Relaxed structures: BaTiV2O8

In BaTiV2O8, every V atom was replaced by As, Nb or Ta. Each began in the structure of BaTiV2O8, and the atoms and the lattice relaxed within its symmetry.

BaTiV2O8 (P-3m1), relaxed in r2SCAN+rVV10:
{"group": "P-3m1", "cell": {"a": 5.489, "c": 7.062}, "sites": [["Ba", "1a", 0, 0, 0], ["O", "2d", "1/3", "2/3", 0.0246], ["O", "6i", 0.1607, 0.3214, 0.332], ["Ti", "1b", 0, 0, 0.5], ["V", "2d", "1/3", "2/3", 0.2577]]}

BaTiAs2O8 (P-3m1), unstable to distortion according to a learned potential, relaxed in PBEsol:
{"group": "P-3m1", "cell": {"a": 5.392, "c": 7.235}, "sites": [["As", "2d", "1/3", "2/3", 0.2564], ["Ba", "1a", 0, 0, 0], ["O", "2d", "1/3", "2/3", 0.0269], ["O", "6i", 0.1621, 0.3241, 0.3351], ["Ti", "1b", 0, 0, 0.5]]}

BaTiAs2O8 (P-3m1), unstable to distortion according to a learned potential, relaxed in r2SCAN:
{"group": "P-3m1", "cell": {"a": 5.388, "c": 7.31}, "sites": [["As", "2d", "1/3", "2/3", 0.2598], ["Ba", "1a", 0, 0, 0], ["O", "2d", "1/3", "2/3", 0.0337], ["O", "6i", 0.163, 0.326, 0.3371], ["Ti", "1b", 0, 0, 0.5]]}

BaTiAs2O8 (P-3m1), unstable to distortion according to a learned potential, relaxed in r2SCAN+rVV10:
{"group": "P-3m1", "cell": {"a": 5.373, "c": 7.224}, "sites": [["As", "2d", "1/3", "2/3", 0.2562], ["Ba", "1a", 0, 0, 0], ["O", "2d", "1/3", "2/3", 0.0274], ["O", "6i", 0.163, 0.326, 0.3353], ["Ti", "1b", 0, 0, 0.5]]}

BaTiNb2O8 (P-3m1), relaxed in PBEsol:
{"group": "P-3m1", "cell": {"a": 5.762, "c": 6.976}, "sites": [["Ba", "1a", 0, 0, 0], ["Nb", "2d", "1/3", "2/3", 0.255], ["O", "2d", "1/3", "2/3", 0.0003], ["O", "6i", 0.154, 0.308, 0.3303], ["Ti", "1b", 0, 0, 0.5]]}

BaTiNb2O8 (P-3m1), relaxed in r2SCAN+rVV10:
{"group": "P-3m1", "cell": {"a": 5.757, "c": 6.998}, "sites": [["Ba", "1a", 0, 0, 0], ["Nb", "2d", "1/3", "2/3", 0.2546], ["O", "2d", "1/3", "2/3", 0.0003], ["O", "6i", 0.1542, 0.3084, 0.3309], ["Ti", "1b", 0, 0, 0.5]]}

BaTiTa2O8 (P-3m1), relaxed in PBEsol:
{"group": "P-3m1", "cell": {"a": 5.76, "c": 6.987}, "sites": [["Ba", "1a", 0, 0, 0], ["O", "2d", "1/3", "2/3", 0.9988], ["O", "6i", 0.154, 0.308, 0.3308], ["Ta", "2d", "1/3", "2/3", 0.2551], ["Ti", "1b", 0, 0, 0.5]]}

BaTiTa2O8 (P-3m1), relaxed in r2SCAN:
{"group": "P-3m1", "cell": {"a": 5.768, "c": 7.066}, "sites": [["Ba", "1a", 0, 0, 0], ["O", "2d", "1/3", "2/3", 0.0045], ["O", "6i", 0.1544, 0.3088, 0.3327], ["Ta", "2d", "1/3", "2/3", 0.2578], ["Ti", "1b", 0, 0, 0.5]]}

BaTiTa2O8 (P-3m1), relaxed in r2SCAN+rVV10:
{"group": "P-3m1", "cell": {"a": 5.749, "c": 7.007}, "sites": [["Ba", "1a", 0, 0, 0], ["O", "2d", "1/3", "2/3", 0.999], ["O", "6i", 0.1544, 0.3087, 0.3314], ["Ta", "2d", "1/3", "2/3", 0.2547], ["Ti", "1b", 0, 0, 0.5]]}

BaTiTa2O8 (P-3m1), held on the lattice of BaTiV2O8, relaxed in HSE06:
{"group": "P-3m1", "cell": {"a": 5.493, "c": 7.138}, "sites": [["Ba", "1a", 0, 0, 0], ["O", "2d", "1/3", "2/3", 0.9889], ["O", "6i", 0.1532, 0.3064, 0.3294], ["Ta", "2d", "1/3", "2/3", 0.2416], ["Ti", "1b", 0, 0, 0.5]]}

BaTiTa2O8 (P-3m1), held on the lattice of BaTiV2O8, relaxed in PBEsol:
{"group": "P-3m1", "cell": {"a": 5.495, "c": 7.037}, "sites": [["Ba", "1a", 0, 0, 0], ["O", "2d", "1/3", "2/3", 0.978], ["O", "6i", 0.1532, 0.3064, 0.3266], ["Ta", "2d", "1/3", "2/3", 0.2359], ["Ti", "1b", 0, 0, 0.5]]}

BaTiTa2O8 (P-3m1), held on the lattice of BaTiV2O8, relaxed in r2SCAN:
{"group": "P-3m1", "cell": {"a": 5.505, "c": 7.117}, "sites": [["Ba", "1a", 0, 0, 0], ["O", "2d", "1/3", "2/3", 0.9848], ["O", "6i", 0.1535, 0.307, 0.3286], ["Ta", "2d", "1/3", "2/3", 0.2395], ["Ti", "1b", 0, 0, 0.5]]}

BaTiTa2O8 (P-3m1), held on the lattice of BaTiV2O8, relaxed in r2SCAN+rVV10:
{"group": "P-3m1", "cell": {"a": 5.489, "c": 7.062}, "sites": [["Ba", "1a", 0, 0, 0], ["O", "2d", "1/3", "2/3", 0.9793], ["O", "6i", 0.1536, 0.3073, 0.3275], ["Ta", "2d", "1/3", "2/3", 0.2364], ["Ti", "1b", 0, 0, 0.5]]}
